Relaxed surfaces of AgBi2Te4 (R-3m)

Miller indices refer to the conventional cell with roughly a = 8.7 Å, c = 60.8 Å. A slab's termination, or an adsorbate's site, needn't be the most stable one. Unless it was free, the lattice is the bulk crystal's, which may come from another functional.

A (0001) slab with H added as an adsorbate (6 Ag, 12 Bi, 1 H and 24 Te atoms), relaxed in RPBE with the first 34 atoms held:
43
Lattice="8.6168 0 0 -4.3084 7.4624 0 0 0 32.533" pbc="T T F"
Te 0 0 5.666
Te 4.308 0.045 5.731
Te 2.193 3.708 5.731
Te 6.423 3.708 5.731
Bi 0 2.493 7.47
Bi -2.149 6.216 7.47
Bi 2.149 6.216 7.47
Bi 4.308 2.487 7.767
Te 2.123 1.226 9.67
Te 6.494 1.226 9.67
Te 0 4.975 9.651
Te 4.308 5.011 9.67
Ag 4.308 0 11.212
Ag -2.154 3.731 11.212
Ag 2.154 3.731 11.212
Te 4.308 2.487 13.036
Te 0 2.502 13.054
Te -2.142 6.211 13.054
Te 2.142 6.211 13.054
Bi 2.154 1.244 15.017
Bi 6.463 1.244 15.017
Bi 0 4.975 15.017
Bi 4.308 4.975 15.017
Te 0 0 16.997
Te -2.142 3.738 16.979
Te 2.142 3.738 16.979
Te 0 7.448 16.979
Ag 0 2.487 18.821
Ag -2.154 6.219 18.821
Ag 2.154 6.219 18.821
Te 2.185 1.262 20.363
Te 6.432 1.262 20.363
Te 4.308 4.939 20.363
Te 0 4.975 20.382
Bi 8.517 0.059 22.099
Bi 4.324 0.008 22.546
Bi 2.151 3.735 22.548
Bi 6.467 3.711 22.56
Te 0.012 2.411 24.269
Te 2.216 6.248 24.268
Te 4.305 2.482 24.358
H -3.215 6.783 24.603
Te -1.738 5.971 24.742

A (0001) slab with H added as an adsorbate (6 Ag, 12 Bi, 1 H and 24 Te atoms), relaxed in RPBE with the first 34 atoms held:
43
Lattice="8.6168 0 0 -4.3084 7.4624 0 0 0 32.533" pbc="T T F"
Te 0 0 5.666
Te 4.308 0.045 5.731
Te 2.193 3.708 5.731
Te 6.423 3.708 5.731
Bi 0 2.493 7.47
Bi -2.149 6.216 7.47
Bi 2.149 6.216 7.47
Bi 4.308 2.487 7.767
Te 2.123 1.226 9.67
Te 6.494 1.226 9.67
Te 0 4.975 9.651
Te 4.308 5.011 9.67
Ag 4.308 0 11.212
Ag -2.154 3.731 11.212
Ag 2.154 3.731 11.212
Te 4.308 2.487 13.036
Te 0 2.502 13.054
Te -2.142 6.211 13.054
Te 2.142 6.211 13.054
Bi 2.154 1.244 15.017
Bi 6.463 1.244 15.017
Bi 0 4.975 15.017
Bi 4.308 4.975 15.017
Te 0 0 16.997
Te -2.142 3.738 16.979
Te 2.142 3.738 16.979
Te 0 7.448 16.979
Ag 0 2.487 18.821
Ag -2.154 6.219 18.821
Ag 2.154 6.219 18.821
Te 2.185 1.262 20.363
Te 6.432 1.262 20.363
Te 4.308 4.939 20.363
Te 0 4.975 20.382
Bi -4.248 7.428 22.143
Bi 2.251 3.675 22.393
Bi -2.109 3.705 22.599
Bi 0.045 7.436 22.599
Te 4.277 2.506 24.333
Te -2.182 6.235 24.29
Te -0.061 2.348 24.399
Te 2.244 6.341 24.399
H 7.479 0.657 24.506

A (0001) slab (6 Ag, 12 Bi and 24 Te atoms), relaxed in RPBE with the first 34 atoms held:
42
Lattice="8.6168 0 0 -4.3084 7.4624 0 0 0 32.533" pbc="T T F"
Te 0 0 5.666
Te 4.308 0.045 5.731
Te 2.193 3.708 5.731
Te 6.423 3.708 5.731
Bi 0 2.493 7.47
Bi -2.149 6.216 7.47
Bi 2.149 6.216 7.47
Bi 4.308 2.487 7.767
Te 2.123 1.226 9.67
Te 6.494 1.226 9.67
Te 0 4.975 9.651
Te 4.308 5.011 9.67
Ag 4.308 0 11.212
Ag -2.154 3.731 11.212
Ag 2.154 3.731 11.212
Te 4.308 2.487 13.036
Te 0 2.502 13.054
Te -2.142 6.211 13.054
Te 2.142 6.211 13.054
Bi 2.154 1.244 15.017
Bi 6.463 1.244 15.017
Bi 0 4.975 15.017
Bi 4.308 4.975 15.017
Te 0 0 16.997
Te -2.142 3.738 16.979
Te 2.142 3.738 16.979
Te 0 7.448 16.979
Ag 0 2.487 18.821
Ag -2.154 6.219 18.821
Ag 2.154 6.219 18.821
Te 2.185 1.262 20.363
Te 6.432 1.262 20.363
Te 4.308 4.939 20.363
Te 0 4.975 20.382
Bi 8.595 0.013 22.274
Bi 4.291 -0.001 22.592
Bi -2.162 3.748 22.592
Bi 2.143 3.737 22.578
Te -0.011 2.452 24.315
Te 2.181 6.246 24.314
Te -2.222 6.258 24.317
Te 4.299 2.493 24.386
